Relaxed structures from a DFT study of C in place of O at the 180° domain wall on (010) in polar orthorhombic (Pca21) Hf0.5Zr0.5O2

They can include metastable forms and reference structures, such as a clean host or a free molecule. Learned potentials proposed many of the starting structures, and made any amorphous part.

The defect with the wall at one place (CHf28O111Zr28, charge -2), relaxed in r2SCAN+rVV10:
168
Lattice="5.0629 5.2509 0 -5.0629 5.2509 0 0.001 0.0001 35.2089" pbc="T T T"
O -1.283 1.377 0.245
O -3.831 6.499 0.248
O 1.232 6.499 0.248
O -1.283 6.628 0.244
Hf 0.014 2.802 1.155
Zr -2.519 5.075 1.16
Zr 2.544 5.075 1.16
Hf 0.014 8.053 1.155
O 1.893 3.271 2.12
O -0.628 4.558 2.148
O 1.893 8.522 2.12
O -0.628 9.808 2.148
O -0.614 1.936 2.891
O -3.158 5.896 2.916
O 1.905 5.897 2.916
O -0.614 7.186 2.891
Hf 0.03 0.174 3.861
Hf 0.03 5.425 3.861
Zr -2.502 7.705 3.855
Zr 2.561 7.705 3.854
O -1.23 3.86 4.814
O -3.776 4.015 4.812
O 1.286 4.015 4.812
O -1.23 9.112 4.814
O 1.285 1.39 5.235
O -1.231 6.485 5.231
O 3.832 6.485 5.232
O 1.285 6.641 5.235
Hf 0.025 2.8 6.19
Zr -2.507 5.082 6.198
Zr 2.556 5.082 6.198
Hf 0.025 8.051 6.19
O 1.892 3.275 7.132
O 1.892 8.526 7.132
O -0.626 4.563 7.155
O -0.627 9.814 7.155
O -0.651 1.936 7.898
O -3.192 5.9 7.926
O 1.872 5.9 7.926
O -0.651 7.187 7.897
Hf -0.013 0.183 8.896
Hf -0.013 5.434 8.896
Zr -2.547 7.706 8.893
Zr 2.516 7.706 8.893
O 1.199 3.879 9.799
O -1.317 4.012 9.8
O 3.747 4.011 9.801
O 1.199 9.13 9.798
O 1.231 1.376 10.247
O -1.283 6.515 10.249
O 1.231 6.627 10.247
O 3.78 6.514 10.25
Hf -0.063 2.81 11.208
Zr -2.591 5.082 11.217
Zr 2.472 5.08 11.216
Hf -0.062 8.063 11.207
O -1.945 3.274 12.124
O 3.12 3.275 12.126
O 0.578 4.571 12.152
O 0.578 9.823 12.152
O 0.578 1.933 12.891
O -1.934 5.921 12.912
O 3.122 5.916 12.916
O 0.584 7.183 12.891
Hf -0.078 0.172 13.915
Hf -0.074 5.431 13.91
Zr -2.609 7.722 13.915
Zr 2.455 7.72 13.911
O 1.162 3.864 14.833
O -1.355 4.039 14.811
O 3.708 4.035 14.83
O 1.16 9.104 14.826
O -1.32 1.401 15.235
O -3.865 6.482 15.222
O 1.196 6.488 15.24
O -1.317 6.658 15.231
Hf -0.089 2.812 16.249
Zr -2.603 5.088 16.255
Zr 2.452 5.096 16.272
Hf -0.066 8.039 16.262
O -1.949 3.279 17.141
O 3.156 3.305 17.167
O 0.605 4.56 17.21
O 0.615 9.799 17.196
O 0.635 1.909 17.848
O -1.865 5.944 17.892
O 3.175 5.944 17.933
O 0.62 7.183 17.924
Hf -0.069 0.152 18.92
Zr -2.575 7.711 18.932
Hf -0.08 5.404 18.983
Zr 2.491 7.752 18.993
O -1.282 3.95 19.745
O 1.242 3.87 19.901
O 3.763 4 19.864
O 1.195 9.124 19.957
O -3.867 6.485 20.114
O -1.309 1.358 20.32
O 1.218 6.465 20.293
O -1.328 6.65 20.275
Hf -0.043 2.819 21.288
Zr 2.532 5.055 21.302
Hf -0.016 7.976 21.288
Zr -2.876 5.345 21.559
O -1.831 3.379 22.256
O 0.751 4.498 22.31
O -1.757 8.591 22.255
O 0.641 9.57 22.413
C 0.952 1.649 22.749
O -1.57 5.968 22.977
O 0.798 7.106 22.973
O 3.208 5.898 23.054
Zr -2.527 7.635 23.904
Zr 2.579 7.728 23.928
Hf 0.012 0.216 23.993
Hf 0.105 5.411 24.002
O 1.312 3.85 24.991
O -1.198 4.01 24.97
O 3.851 4.007 25.041
O 1.321 9.107 24.995
O -1.239 1.408 25.382
O 1.301 6.493 25.399
O -1.217 6.592 25.415
O -3.786 6.484 25.462
Hf 0.043 2.789 26.305
Zr -2.488 5.073 26.306
Zr 2.575 5.069 26.302
Hf 0.023 8.041 26.29
O -1.796 3.293 27.335
O -4.343 4.513 27.376
O 0.715 4.525 27.36
O -1.806 8.539 27.359
O 0.665 1.922 28.079
O -1.853 5.898 28.1
O 3.225 5.906 28.08
O 0.674 7.162 28.06
Hf -0.004 0.161 29.005
Hf -0.008 5.414 29.004
Zr -2.54 7.699 29.004
Zr 2.521 7.702 28.988
O 1.259 3.849 30.023
O -1.257 4.013 30.018
O 3.806 4.017 30.023
O 1.261 9.095 30.026
O -1.293 1.393 30.428
O -3.837 6.468 30.436
O 1.227 6.47 30.426
O -1.287 6.641 30.435
Hf -0.02 2.789 31.342
Zr -2.547 5.076 31.348
Zr 2.513 5.08 31.348
Hf -0.017 8.041 31.345
O -1.886 3.275 32.339
O -1.887 8.526 32.339
O 0.628 4.547 32.362
O 0.631 9.796 32.365
O 0.621 1.934 33.103
O -1.901 5.889 33.131
O 3.163 5.889 33.13
O 0.624 7.183 33.102
Hf -0.022 0.175 34.05
Hf -0.023 5.425 34.05
Zr -2.553 7.698 34.042
Zr 2.511 7.698 34.043
O -1.249 3.881 35.006
O -3.796 3.994 35.009
O 1.267 3.994 35.008
O -1.249 9.132 35.006

The defect with the wall at one place (CHf28O111Zr28, charge -2), relaxed in r2SCAN+rVV10:
168
Lattice="5.0629 5.2509 0 -5.0629 5.2509 0 0.001 0.0001 35.2089" pbc="T T T"
O -1.18 1.379 0.204
O -3.728 6.516 0.208
O 1.335 6.516 0.208
O -1.18 6.63 0.204
Hf 0.114 2.814 1.161
Zr -2.42 5.084 1.17
Zr 2.643 5.085 1.17
Hf 0.114 8.066 1.16
O -3.069 3.28 2.086
O 1.995 3.28 2.086
O -0.527 4.574 2.113
O -0.526 9.825 2.114
O -0.529 7.187 2.849
O -0.526 1.937 2.851
O -3.07 5.921 2.875
O 1.991 5.923 2.873
Hf 0.132 0.181 3.87
Hf 0.131 5.436 3.866
Zr -2.399 7.726 3.866
Zr 2.664 7.728 3.867
O -1.108 3.868 4.79
O -3.654 4.044 4.789
O 1.409 4.044 4.785
O -1.107 9.113 4.789
O -1.141 1.242 5.19
O -1.138 6.495 5.194
O -3.685 6.665 5.196
O 1.375 6.667 5.19
Hf 0.136 2.818 6.207
Zr -2.397 5.105 6.225
Zr 2.659 5.102 6.218
Hf 0.129 8.057 6.215
O -3.094 3.312 7.13
O 1.975 3.307 7.134
O -0.545 4.569 7.161
O -0.554 9.814 7.154
O -0.571 1.923 7.836
O -3.117 5.955 7.881
O 1.925 5.966 7.854
O -0.581 7.179 7.862
Hf 0.122 0.172 8.898
Hf 0.119 5.432 8.928
Zr 2.644 7.73 8.904
Zr -2.427 7.751 8.932
O -1.144 3.878 9.816
O -3.679 4.033 9.816
O 1.435 4.095 9.808
O -1.11 9.105 9.835
O -1.16 1.22 10.148
O -1.167 6.495 10.233
O -3.7 6.648 10.244
O 1.364 6.677 10.231
Hf 0.105 2.811 11.269
Zr -2.439 5.077 11.256
Zr 2.709 5.157 11.316
Hf 0.08 8.029 11.261
O 1.991 3.301 12.142
O -3.191 3.312 12.174
O -0.599 4.61 12.171
O -0.586 9.735 12.22
C -0.62 1.89 12.936
O 1.757 5.889 12.941
O -0.664 7.176 12.947
O -3.06 5.833 13.034
Zr 2.654 7.631 13.841
Hf 0.039 0.19 13.938
Hf -0.023 5.425 13.944
Zr -2.564 7.687 13.905
O -1.254 3.893 14.937
O 1.253 3.974 14.893
O -1.271 9.103 14.903
O -3.786 3.979 14.979
O -1.252 6.505 15.329
O 1.295 1.35 15.373
O 3.822 6.461 15.445
O 1.264 6.558 15.354
Hf 0.003 2.768 16.226
Zr 2.535 5.049 16.247
Zr -2.517 5.053 16.248
Hf 0.035 8.03 16.214
O 1.854 3.264 17.265
O -0.646 4.506 17.3
O 1.867 8.518 17.296
O -0.66 9.742 17.311
O -0.595 1.91 18.023
O -3.151 5.879 18.046
O 1.918 5.878 18.047
O -0.613 7.146 17.995
Hf 0.065 0.146 18.941
Hf 0.067 5.402 18.942
Zr -2.462 7.686 18.924
Zr 2.604 7.683 18.942
O -1.202 3.837 19.968
O -3.749 4 19.968
O 1.315 3.998 19.96
O -1.203 9.082 19.969
O -1.165 6.459 20.37
O 3.898 6.454 20.379
O -3.711 6.631 20.378
O 1.348 6.628 20.379
Hf 0.079 2.776 21.282
Zr -2.455 5.069 21.286
Zr 2.606 5.064 21.287
Hf 0.076 8.029 21.284
O -3.118 3.267 22.286
O 1.943 3.266 22.287
O -0.57 4.535 22.309
O -0.573 9.784 22.312
O -0.56 1.924 23.049
O -0.563 7.173 23.049
O -3.101 5.878 23.078
O 1.963 5.878 23.077
Hf 0.084 0.165 23.991
Hf 0.085 5.416 23.99
Zr -2.449 7.688 23.985
Zr 2.615 7.689 23.983
O 1.312 3.874 24.956
O -1.204 3.984 24.957
O 1.312 9.125 24.956
O -1.204 9.235 24.958
O -1.169 1.239 25.406
O -1.169 6.49 25.406
O -3.718 6.62 25.402
O 1.345 6.62 25.401
Hf 0.047 2.794 26.308
Zr -2.483 5.069 26.313
Zr 2.58 5.069 26.313
Hf 0.047 8.045 26.308
O -1.83 3.266 27.282
O -4.372 4.549 27.309
O 0.69 4.55 27.309
O -1.83 8.517 27.282
O 0.674 1.93 28.051
O -1.846 5.891 28.076
O 3.217 5.891 28.076
O 0.674 7.181 28.051
Hf 0.027 0.169 29.016
Hf 0.027 5.42 29.016
Zr -2.504 7.7 29.01
Zr 2.558 7.7 29.01
O 1.289 3.857 29.979
O -1.228 4.012 29.976
O 3.835 4.012 29.976
O 1.289 9.107 29.979
O -1.23 1.388 30.397
O -3.777 6.481 30.394
O 1.286 6.481 30.394
O -1.23 6.639 30.397
Hf 0.032 2.797 31.348
Hf 0.032 8.048 31.348
Zr -2.499 5.081 31.357
Zr 2.564 5.081 31.357
O -1.833 3.276 32.298
O -4.378 4.56 32.322
O 0.684 4.56 32.322
O -1.833 8.527 32.298
O 0.707 1.936 33.063
O -1.817 5.9 33.091
O 3.246 5.9 33.091
O 0.706 7.187 33.062
Hf 0.067 0.184 34.055
Hf 0.067 5.435 34.056
Zr -2.463 7.707 34.053
Zr 2.6 7.707 34.053
O -1.147 3.882 34.967
O -3.694 4.012 34.968
O 1.369 4.012 34.968
O -1.147 9.133 34.967

The defect with the wall at one place (CHf28O111Zr28, charge -2), relaxed in r2SCAN+rVV10:
168
Lattice="5.0629 5.2509 0 -5.0629 5.2509 0 0.001 0.0001 35.2089" pbc="T T T"
O -1.281 1.376 0.222
O -3.829 6.506 0.225
O 1.234 6.506 0.225
O -1.281 6.627 0.222
Hf 0.013 2.806 1.158
Zr -2.52 5.077 1.165
Zr 2.543 5.077 1.165
Hf 0.013 8.057 1.158
O 1.894 3.27 2.097
O -0.627 4.565 2.124
O 1.894 8.521 2.098
O -0.627 9.816 2.125
O -0.625 1.933 2.868
O -3.169 5.904 2.892
O 1.894 5.904 2.893
O -0.624 7.184 2.868
Hf 0.021 0.176 3.864
Hf 0.021 5.426 3.864
Zr -2.51 7.71 3.86
Zr 2.553 7.71 3.86
O -1.229 3.861 4.79
O -3.776 4.02 4.789
O 1.287 4.02 4.79
O -1.23 9.113 4.792
O 1.269 1.392 5.212
O -1.246 6.49 5.208
O 3.816 6.489 5.209
O 1.27 6.642 5.212
Hf 0.018 2.803 6.195
Zr -2.513 5.085 6.205
Zr 2.549 5.083 6.205
Hf 0.019 8.056 6.193
O 1.884 3.277 7.113
O -0.629 4.572 7.129
O 1.887 8.526 7.11
O -0.633 9.821 7.133
O -0.67 1.935 7.876
O -3.208 5.908 7.902
O 1.853 5.91 7.905
O -0.668 7.187 7.874
Hf -0.028 0.183 8.901
Hf -0.027 5.438 8.895
Zr -2.559 7.715 8.903
Zr 2.501 7.711 8.9
O 1.182 3.885 9.785
O -1.336 4.024 9.765
O 3.729 4.019 9.785
O 1.178 9.126 9.776
O 1.214 1.376 10.221
O -1.297 6.523 10.228
O 3.762 6.519 10.231
O 1.216 6.622 10.235
Hf -0.083 2.82 11.209
Zr -2.598 5.077 11.215
Zr 2.456 5.087 11.231
Hf -0.065 8.049 11.224
O -1.984 3.257 12.077
O 3.118 3.282 12.103
O 0.571 4.579 12.149
O 0.58 9.82 12.135
O 0.584 1.93 12.84
O -1.914 5.923 12.88
O 3.13 5.922 12.919
O 0.569 7.203 12.911
Hf -0.082 0.157 13.884
Hf -0.095 5.406 13.945
Zr -2.587 7.706 13.896
Zr 2.477 7.746 13.954
O -1.283 3.93 14.688
O 3.756 3.989 14.819
O 1.234 3.878 14.858
O 1.19 9.134 14.913
O 1.183 1.242 15.083
O -1.34 6.641 15.246
O 1.209 6.469 15.258
O 3.744 6.6 15.288
Hf -0.053 2.821 16.246
Hf -0.024 7.978 16.244
Zr 2.524 5.052 16.262
Zr -2.89 5.353 16.526
O -1.843 3.38 17.211
O -1.768 8.588 17.212
O 0.739 4.5 17.268
O 0.625 9.573 17.372
C 0.941 1.653 17.714
O -1.583 5.965 17.947
O 0.787 7.109 17.934
O 3.196 5.896 18.017
Zr -2.532 7.637 18.867
Zr 2.572 7.729 18.886
Hf 0.004 0.217 18.956
Hf 0.099 5.413 18.962
O -1.202 4.01 19.93
O 1.307 3.853 19.952
O 3.846 4.007 20.002
O 1.317 9.109 19.954
O -1.244 1.409 20.343
O -3.79 6.485 20.423
O 1.297 6.495 20.359
O -1.22 6.594 20.378
Hf 0.04 2.789 21.265
Zr -2.49 5.074 21.266
Zr 2.571 5.072 21.263
Hf 0.021 8.042 21.251
O -1.793 3.296 22.298
O -4.339 4.511 22.339
O 0.718 4.524 22.323
O -1.802 8.543 22.323
O 0.666 1.923 23.038
O 3.227 5.909 23.039
O 0.676 7.162 23.019
O -1.852 5.9 23.059
Zr 2.52 7.705 23.949
Hf -0.005 0.161 23.965
Hf -0.009 5.415 23.964
Zr -2.542 7.701 23.964
O 1.26 3.844 24.991
O -1.256 4.019 24.986
O 3.808 4.024 24.992
O 1.263 9.09 24.994
O -1.293 1.403 25.385
O -3.838 6.46 25.393
O 1.227 6.462 25.383
O -1.287 6.651 25.392
Hf -0.014 2.785 26.307
Zr -2.542 5.081 26.313
Zr 2.518 5.085 26.312
Hf -0.011 8.037 26.31
O -1.848 3.293 27.327
O -1.849 8.545 27.327
O 0.669 4.526 27.352
O 0.672 9.776 27.355
O 0.647 1.913 28.045
O 0.65 7.162 28.043
O -1.873 5.91 28.071
O 3.191 5.91 28.07
Hf -0.033 0.165 29.013
Hf -0.033 5.415 29.013
Zr -2.566 7.706 29.004
Zr 2.498 7.706 29.005
O 1.227 3.849 30.004
O -1.29 4.019 30.001
O 3.773 4.02 30.001
O 1.227 9.099 30.005
O -1.305 1.394 30.411
O -3.852 6.475 30.409
O 1.211 6.475 30.408
O -1.305 6.645 30.41
Hf -0.041 2.794 31.349
Hf -0.041 8.045 31.349
Zr -2.572 5.081 31.355
Zr 2.491 5.081 31.355
O -1.909 3.275 32.318
O 3.154 3.275 32.318
O 0.609 4.555 32.342
O 0.609 9.806 32.342
O 0.617 1.934 33.081
O -1.906 5.895 33.108
O 3.157 5.895 33.109
O 0.617 7.185 33.081
Zr -2.556 7.702 34.049
Zr 2.506 7.702 34.049
Hf -0.027 0.178 34.054
Hf -0.027 5.429 34.054
O -1.248 3.88 34.983
O -3.795 4.002 34.986
O 1.268 4.002 34.986
O -1.248 9.131 34.983

The defect with the wall at one place (CHf28O111Zr28, charge -2), relaxed in r2SCAN+rVV10:
168
Lattice="5.0629 5.2509 0 -5.0629 5.2509 0 0.001 0.0001 35.2089" pbc="T T T"
O -1.273 1.373 0.225
O -3.821 6.502 0.229
O 1.242 6.502 0.229
O -1.273 6.624 0.225
Hf 0.024 2.803 1.156
Zr -2.51 5.075 1.163
Zr 2.553 5.075 1.163
Hf 0.024 8.053 1.156
O 1.902 3.271 2.108
O -0.619 4.559 2.136
O 1.902 8.522 2.108
O -0.619 9.81 2.136
O -0.608 1.931 2.873
O -3.152 5.904 2.897
O 1.911 5.904 2.898
O -0.608 7.181 2.873
Hf 0.047 0.173 3.864
Hf 0.047 5.424 3.864
Zr -2.484 7.711 3.859
Zr 2.579 7.711 3.86
O -1.204 3.855 4.811
O -3.75 4.027 4.809
O 1.313 4.027 4.809
O -1.204 9.106 4.811
O 1.299 1.401 5.217
O -1.217 6.481 5.214
O 3.846 6.481 5.215
O 1.299 6.652 5.217
Hf 0.045 2.8 6.203
Zr -2.487 5.09 6.213
Zr 2.576 5.09 6.213
Hf 0.045 8.051 6.203
O 1.886 3.295 7.15
O -3.177 3.295 7.151
O -0.633 4.55 7.176
O -0.633 9.802 7.176
O -0.653 1.914 7.871
O -3.195 5.932 7.897
O 1.868 5.932 7.897
O -0.652 7.165 7.869
Hf 0.03 0.177 8.912
Hf 0.03 5.428 8.91
Zr -2.5 7.724 8.908
Zr 2.563 7.723 8.908
O -1.208 3.858 9.831
O -3.754 4.04 9.832
O 1.307 4.04 9.828
O -1.208 9.11 9.831
O 1.278 1.407 10.236
O -1.237 6.494 10.236
O 3.826 6.494 10.239
O 1.278 6.659 10.238
Hf 0.037 2.814 11.252
Zr -2.493 5.094 11.262
Zr 2.562 5.097 11.264
Hf 0.037 8.064 11.252
O 1.901 3.285 12.149
O -3.166 3.287 12.159
O -0.61 4.584 12.172
O -0.623 9.831 12.174
O -0.664 1.947 12.923
O -3.212 5.927 12.929
O 1.864 5.931 12.941
O -0.666 7.186 12.914
Hf -0.02 0.195 13.953
Hf -0.014 5.447 13.966
Zr -2.546 7.725 13.952
Zr 2.525 7.738 13.966
O 1.22 3.908 14.816
O 3.756 4.014 14.825
O -1.351 4.072 14.801
O 1.19 9.15 14.826
O 1.222 1.382 15.246
O -1.287 6.549 15.293
O 3.766 6.514 15.293
O 1.236 6.644 15.273
Hf -0.062 2.813 16.301
Zr -2.613 5.126 16.284
Zr 2.479 5.069 16.264
Hf -0.028 8.066 16.277
O -2.019 3.266 17.093
O 0.573 4.672 17.124
O -1.897 8.524 17.149
O 0.587 9.809 17.191
O -1.829 5.86 17.995
O 0.646 7.211 17.98
C 0.492 2.023 18.093
O 3.047 5.8 18.067
Hf 0.04 5.44 18.947
Zr -2.659 7.649 18.865
Zr 2.627 7.677 18.911
Hf -0.01 0.189 18.959
O -1.216 3.975 19.904
O 1.318 9.108 19.899
O 1.294 3.93 19.951
O 3.822 3.973 19.971
O 1.295 6.514 20.328
O -1.261 1.331 20.415
O -1.222 6.563 20.36
O -3.77 6.458 20.463
Hf 0.039 2.768 21.219
Hf 0.016 8.03 21.211
Zr -2.488 5.046 21.256
Zr 2.557 5.057 21.262
O -1.804 3.264 22.274
O 0.69 4.501 22.311
O -1.815 8.522 22.299
O 0.708 9.74 22.314
O 0.642 1.911 23.024
O 0.665 7.146 22.995
O -1.867 5.879 23.053
O 3.193 5.874 23.068
Hf -0.015 0.148 23.944
Hf -0.016 5.405 23.948
Zr -2.556 7.687 23.943
Zr 2.513 7.687 23.932
O 1.258 3.834 24.982
O -1.259 4.006 24.975
O 3.805 4.006 24.983
O 1.258 9.08 24.981
O -1.298 1.391 25.386
O -3.846 6.447 25.38
O 1.218 6.453 25.374
O -1.297 6.641 25.381
Hf -0.017 2.774 26.292
Zr -2.546 5.071 26.296
Zr 2.517 5.075 26.296
Hf -0.016 8.026 26.294
O -1.846 3.288 27.322
O 0.67 4.515 27.346
O -1.847 8.54 27.322
O 0.673 9.764 27.348
O 0.647 1.905 28.038
O 0.649 7.155 28.038
O -1.874 5.901 28.063
O 3.189 5.9 28.065
Hf -0.033 0.156 29
Hf -0.034 5.407 28.999
Zr -2.566 7.698 28.991
Zr 2.497 7.698 28.992
O 1.231 3.841 30.002
O -1.286 4.012 30
O 3.777 4.013 30
O 1.231 9.092 30.003
O -1.306 1.389 30.407
O -3.854 6.465 30.405
O 1.209 6.465 30.405
O -1.306 6.64 30.406
Hf -0.037 2.787 31.341
Zr -2.568 5.076 31.347
Zr 2.494 5.076 31.347
Hf -0.037 8.037 31.341
O -1.9 3.272 32.32
O 0.617 4.546 32.344
O -1.9 8.523 32.32
O 0.617 9.796 32.344
O 0.625 1.929 33.081
O -1.898 5.89 33.109
O 3.164 5.89 33.109
O 0.625 7.18 33.081
Hf -0.019 0.174 34.049
Hf -0.019 5.425 34.049
Zr -2.549 7.697 34.044
Zr 2.514 7.697 34.044
O -1.24 3.878 34.989
O -3.787 3.997 34.991
O 1.276 3.997 34.991
O -1.24 9.129 34.989

The defect with the wall at one place (CHf28O111Zr28, charge -2), relaxed in r2SCAN+rVV10:
168
Lattice="5.0629 5.2509 0 -5.0629 5.2509 0 0.001 0.0001 35.2089" pbc="T T T"
O -1.224 1.375 0.222
O -3.772 6.502 0.225
O 1.291 6.502 0.225
O -1.224 6.626 0.222
Hf 0.077 2.805 1.15
Zr -2.457 5.075 1.157
Zr 2.606 5.075 1.157
Hf 0.077 8.056 1.15
O -3.104 3.272 2.103
O 1.959 3.272 2.103
O -0.561 4.561 2.131
O -0.561 9.812 2.131
O -0.545 1.93 2.868
O -3.088 5.907 2.892
O 1.975 5.907 2.892
O -0.545 7.181 2.868
Hf 0.115 0.174 3.858
Hf 0.115 5.424 3.858
Zr -2.415 7.714 3.853
Zr 2.648 7.714 3.853
O -1.131 3.856 4.806
O -3.677 4.029 4.804
O 1.386 4.029 4.804
O -1.13 9.107 4.806
O -1.144 1.232 5.209
O -1.144 6.483 5.209
O -3.691 6.654 5.211
O 1.372 6.654 5.211
Hf 0.122 2.803 6.197
Zr -2.41 5.091 6.207
Zr 2.653 5.091 6.207
Hf 0.122 8.054 6.197
O -3.098 3.298 7.146
O 1.966 3.297 7.146
O -0.554 4.552 7.172
O -0.554 9.803 7.173
O -0.565 1.915 7.863
O -3.108 5.937 7.889
O 1.955 5.938 7.887
O -0.567 7.165 7.862
Hf 0.126 0.175 8.905
Hf 0.126 5.429 8.902
Zr -2.403 7.728 8.9
Zr 2.659 7.729 8.901
O -1.107 3.857 9.834
O -3.653 4.049 9.832
O 1.41 4.049 9.828
O -1.106 9.104 9.833
O -1.139 1.237 10.225
O -1.138 6.488 10.227
O -3.684 6.666 10.229
O 1.376 6.668 10.224
Hf 0.14 2.815 11.247
Zr -2.393 5.102 11.261
Zr 2.665 5.1 11.258
Hf 0.135 8.058 11.253
O -3.085 3.307 12.17
O 1.982 3.302 12.171
O -0.538 4.567 12.198
O -0.543 9.816 12.193
O -0.564 1.921 12.883
O -3.111 5.951 12.921
O 1.938 5.961 12.9
O -0.574 7.173 12.897
Hf 0.129 0.177 13.944
Zr 2.654 7.73 13.947
Hf 0.123 5.431 13.964
Zr -2.419 7.742 13.966
O -1.135 3.885 14.848
O -3.671 4.025 14.849
O 1.437 4.078 14.835
O -1.104 9.115 14.855
O -1.143 1.237 15.219
O -1.152 6.511 15.27
O -3.684 6.634 15.287
O 1.375 6.662 15.272
Hf 0.132 2.807 16.322
Zr -2.408 5.073 16.285
Zr 2.704 5.127 16.313
Hf 0.106 8.047 16.291
O 2.067 3.274 17.138
O -3.119 3.281 17.182
O -0.522 4.649 17.165
O -0.52 9.789 17.21
O 1.863 5.868 17.994
O -0.597 7.201 17.992
C -0.483 1.985 18.084
O -2.994 5.803 18.082
Zr 2.687 7.633 18.887
Zr -2.545 7.678 18.932
Hf 0.082 0.192 18.97
Hf 0.023 5.442 18.967
O 1.281 3.878 19.91
O 3.815 3.966 19.892
O -1.226 4.028 19.959
O 1.321 9.09 19.968
O -1.228 6.524 20.357
O -3.737 6.588 20.419
O 1.29 6.553 20.368
O 3.844 6.446 20.508
Hf -0.003 2.772 21.22
Hf 0.031 8.03 21.222
Zr 2.538 5.038 21.268
Zr -2.524 5.053 21.265
O -1.844 3.259 22.281
O 0.662 4.505 22.299
O -1.841 8.508 22.263
O 0.664 9.767 22.308
O 0.625 1.917 23.025
O 0.637 7.164 23.018
O -1.883 5.876 23.062
O 3.147 5.853 23.1
Hf -0.02 5.407 23.95
Zr -2.56 7.685 23.937
Zr 2.507 7.681 23.945
Hf -0.03 0.158 23.953
O 1.258 3.839 24.976
O -1.258 4.003 24.976
O 3.803 3.996 24.977
O 1.257 9.089 24.978
O -1.293 1.389 25.396
O -3.842 6.456 25.377
O 1.217 6.456 25.383
O -1.296 6.639 25.381
Hf -0.009 2.778 26.294
Zr -2.542 5.074 26.295
Zr 2.521 5.074 26.296
Hf -0.012 8.026 26.293
O -1.84 3.291 27.32
O 0.679 4.516 27.343
O -1.842 8.54 27.319
O 0.677 9.767 27.343
O 0.66 1.909 28.038
O 0.659 7.161 28.04
O -1.86 5.9 28.063
O 3.2 5.898 28.066
Hf -0.015 0.159 28.999
Hf -0.014 5.411 28.999
Zr -2.546 7.697 28.992
Zr 2.517 7.697 28.991
O 1.256 3.844 30
O -1.262 4.012 29.997
O 3.801 4.012 29.997
O 1.255 9.095 30
O -1.281 1.39 30.406
O -3.829 6.466 30.403
O 1.234 6.466 30.404
O -1.281 6.64 30.405
Hf -0.008 2.787 31.339
Zr -2.54 5.077 31.345
Zr 2.523 5.077 31.345
Hf -0.008 8.038 31.339
O -1.866 3.274 32.317
O 0.651 4.545 32.341
O -1.866 8.525 32.317
O 0.651 9.796 32.341
O 0.664 1.931 33.078
O -1.859 5.89 33.106
O 3.204 5.89 33.106
O 0.664 7.182 33.078
Hf 0.025 0.176 34.047
Hf 0.025 5.427 34.047
Zr -2.504 7.697 34.042
Zr 2.559 7.697 34.042
O -1.192 3.878 34.985
O -3.739 3.998 34.986
O 1.324 3.998 34.986
O -1.192 9.129 34.985
